Relaxed surfaces of Hf2CP (P63/mmc)

Miller indices refer to the conventional cell with roughly a = 3.4 Å, c = 12.0 Å. A slab's termination, or an adsorbate's site, needn't be the most stable one. Unless it was free, the lattice is the bulk crystal's, which may come from another functional.

A (0001) slab with H added as an adsorbate (8 C, 1 H, 16 Hf and 8 P atoms), relaxed in RPBE with the first 22 atoms held:
33
Lattice="3.4438 5.9649 0 -3.4438 5.9649 0 0 0 27.1015" pbc="T T F"
P -1.722 6.873 6.253
P 1.722 6.873 6.253
Hf 0 1.946 8.009
Hf -1.722 5.061 8.042
Hf 1.722 5.061 8.042
Hf 0 7.911 8.009
C 0 0.02 9.278
C 0 5.985 9.278
C -1.722 8.937 9.261
C 1.722 8.937 9.261
Hf 0 3.979 10.513
Hf 0 9.943 10.513
Hf -1.722 6.979 10.567
Hf 1.722 6.979 10.567
P 0 1.994 12.315
P -1.722 4.977 12.287
P 1.722 4.977 12.287
P 0 7.959 12.315
Hf 0 3.996 14.035
Hf 0 9.961 14.035
Hf -1.722 6.961 14.088
Hf 1.722 6.961 14.088
C -1.722 2.987 15.326
C 1.722 3.004 15.302
C 0.011 5.965 15.325
C 3.433 5.965 15.325
Hf -0.032 2.056 16.587
Hf -1.722 4.92 16.608
Hf 1.722 4.97 16.616
Hf 0.032 8.021 16.587
H 1.722 6.979 17.432
P -0.032 3.913 18.341
P 0.032 9.878 18.341

A (0001) slab with O added as an adsorbate (8 C, 16 Hf, 1 O and 8 P atoms), relaxed in RPBE with the first 22 atoms held:
33
Lattice="3.4438 5.9649 0 -3.4438 5.9649 0 0 0 27.1015" pbc="T T F"
P -1.722 6.873 6.253
P 1.722 6.873 6.253
Hf 0 1.946 8.009
Hf -1.722 5.061 8.042
Hf 1.722 5.061 8.042
Hf 0 7.911 8.009
C 0 0.02 9.278
C 0 5.985 9.278
C -1.722 8.937 9.261
C 1.722 8.937 9.261
Hf 0 3.979 10.513
Hf 0 9.943 10.513
Hf -1.722 6.979 10.567
Hf 1.722 6.979 10.567
P 0 1.994 12.315
P -1.722 4.977 12.287
P 1.722 4.977 12.287
P 0 7.959 12.315
Hf 0 3.996 14.035
Hf 0 9.961 14.035
Hf -1.722 6.961 14.088
Hf 1.722 6.961 14.088
C 1.728 3.001 15.217
C -1.715 3.015 15.326
C -3.423 5.967 15.334
C -0.016 5.962 15.343
Hf -1.79 4.933 16.526
Hf -0.041 1.983 16.635
Hf 1.759 5.057 16.624
Hf 0.09 7.96 16.626
O 1.739 6.98 17.553
P 0.088 10 18.372
P 1.664 2.962 18.469

A (0001) slab (8 C, 16 Hf and 8 P atoms), relaxed in RPBE with the first 22 atoms held:
32
Lattice="3.4438 5.9649 0 -3.4438 5.9649 0 0 0 27.1015" pbc="T T F"
P -1.722 6.873 6.253
P 1.722 6.873 6.253
Hf 0 1.946 8.009
Hf -1.722 5.061 8.042
Hf 1.722 5.061 8.042
Hf 0 7.911 8.009
C 0 0.02 9.278
C 0 5.985 9.278
C -1.722 8.937 9.261
C 1.722 8.937 9.261
Hf 0 3.979 10.513
Hf 0 9.943 10.513
Hf -1.722 6.979 10.567
Hf 1.722 6.979 10.567
P 0 1.994 12.315
P -1.722 4.977 12.287
P 1.722 4.977 12.287
P 0 7.959 12.315
Hf 0 3.996 14.035
Hf 0 9.961 14.035
Hf -1.722 6.961 14.088
Hf 1.722 6.961 14.088
C 1.732 3.005 15.27
C -1.722 3.01 15.356
C -3.432 5.967 15.367
C -0.011 5.967 15.402
Hf 0.08 2.057 16.531
Hf -1.796 4.932 16.526
Hf 1.739 4.934 16.539
Hf -0.028 8.009 16.541
P 0.042 9.974 18.398
P 1.593 2.925 18.519

A (0001) slab with H added as an adsorbate (8 C, 1 H, 16 Hf and 8 P atoms), relaxed in RPBE with the first 22 atoms held:
33
Lattice="3.4438 5.9649 0 -3.4438 5.9649 0 0 0 27.1015" pbc="T T F"
P -1.722 6.873 6.253
P 1.722 6.873 6.253
Hf 0 1.946 8.009
Hf -1.722 5.061 8.042
Hf 1.722 5.061 8.042
Hf 0 7.911 8.009
C 0 0.02 9.278
C 0 5.985 9.278
C -1.722 8.937 9.261
C 1.722 8.937 9.261
Hf 0 3.979 10.513
Hf 0 9.943 10.513
Hf -1.722 6.979 10.567
Hf 1.722 6.979 10.567
P 0 1.994 12.315
P -1.722 4.977 12.287
P 1.722 4.977 12.287
P 0 7.959 12.315
Hf 0 3.996 14.035
Hf 0 9.961 14.035
Hf -1.722 6.961 14.088
Hf 1.722 6.961 14.088
C -1.718 3.008 15.345
C 1.724 3.001 15.251
C -3.431 5.971 15.355
C -0.01 5.969 15.38
Hf -1.794 4.933 16.546
Hf 0.041 2.033 16.551
Hf 1.736 4.977 16.556
Hf 0.011 7.981 16.559
H 1.715 6.972 17.46
P 0.046 9.98 18.391
P 1.615 2.936 18.508

A (0001) slab with H added as an adsorbate (8 C, 1 H, 16 Hf and 8 P atoms), relaxed in RPBE with the first 22 atoms held:
33
Lattice="3.4438 5.9649 0 -3.4438 5.9649 0 0 0 27.1015" pbc="T T F"
P -1.722 6.873 6.253
P 1.722 6.873 6.253
Hf 0 1.946 8.009
Hf -1.722 5.061 8.042
Hf 1.722 5.061 8.042
Hf 0 7.911 8.009
C 0 0.02 9.278
C 0 5.985 9.278
C -1.722 8.937 9.261
C 1.722 8.937 9.261
Hf 0 3.979 10.513
Hf 0 9.943 10.513
Hf -1.722 6.979 10.567
Hf 1.722 6.979 10.567
P 0 1.994 12.315
P -1.722 4.977 12.287
P 1.722 4.977 12.287
P 0 7.959 12.315
Hf 0 3.996 14.035
Hf 0 9.961 14.035
Hf -1.722 6.961 14.088
Hf 1.722 6.961 14.088
C -0.011 5.964 15.213
C 1.729 3.002 15.278
C -1.717 3.015 15.365
C -3.424 5.967 15.373
Hf -1.736 4.965 16.547
Hf 0.082 2.056 16.552
Hf 1.682 4.977 16.568
Hf -0.019 7.936 16.572
H 0.1 6.035 17.65
P 0.037 9.973 18.387
P 1.605 2.932 18.498
